Relaxed structures from a DFT study of these cases:
- solid Sn(dmae)2; molecular crystal, 2 formula units per primitive cell
- gaseous Sn(dmae)2; 2 formula units per primitive cell

They can include metastable forms, forms that only their symmetry keeps from distorting, and reference structures, such as a clean host or a free molecule. Many lattices were held, and may come from another functional.

The crystal (SnC8H20N2O2), relaxed in rev-vdW-DF2 with the lattice free:
{"group": "Aea2", "cell": {"a": 11.755, "b": 10.136, "c": 9.988}, "sites": [["C", "8b", 0.0093, 0.1793, 0.3268], ["C", "8b", 0.1372, 0.3302, 0.4384], ["C", "8b", 0.1784, 0.2544, 0.2115], ["C", "8b", 0.1953, 0.4646, 0.4274], ["H", "8b", 0.0243, 0.3519, 0.7288], ["H", "8b", 0.0523, 0.0941, 0.3743], ["H", "8b", 0.0618, 0.2879, 0.89], ["H", "8b", 0.0651, 0.3385, 0.5086], ["H", "8b", 0.1384, 0.2209, 0.1176], ["H", "8b", 0.197, 0.2537, 0.4753], ["H", "8b", 0.2227, 0.4947, 0.5295], ["H", "8b", 0.2248, 0.4548, 0.868], ["H", "8b", 0.2304, 0.342, 0.1892], ["H", "8b", 0.2353, 0.1765, 0.2512], ["N", "8b", 0.0888, 0.2895, 0.3084], ["O", "8b", 0.1226, 0.061, 0.873], ["Sn", "4a", 0, 0, 0.7315]]}

A free molecule (8 C, 20 H, 2 N, 2 O and 1 Sn atoms), relaxed in rev-vdW-DF2:
33
pbc="F F F"
H -2.79 -0.941 1.411
H -1.407 -1.534 2.351
H 3.069 0.732 -0.839
H 2.99 0.349 0.891
H -1.354 3.306 2.173
H -1.074 3.548 0.418
H 0.151 2.68 1.385
H -3.454 0.809 0.347
H -3.098 2.47 -0.191
H -3.544 2.162 1.52
H 1.57 -3.467 -1.731
H 0.075 -2.8 -2.464
H 0.19 -2.935 -0.687
H 2.29 0.063 -2.731
H 1.242 -1.081 -3.609
H 2.832 -1.629 -2.98
H -0.289 0.628 2.279
H -1.959 0.843 2.919
H 1.647 -1.645 0.502
H 3.136 -1.724 -0.508
O -1.002 -1.162 0.359
O 1.211 1.005 0.071
C -1.689 -0.832 1.538
C 2.413 0.29 -0.055
C -0.926 2.851 1.257
C -2.996 1.762 0.644
C 0.756 -2.725 -1.603
C 1.954 -0.982 -2.777
C -1.358 0.582 2.021
C 2.173 -1.191 -0.352
N -1.574 1.571 0.947
N 1.293 -1.36 -1.524
Sn -0.479 0.359 -0.981
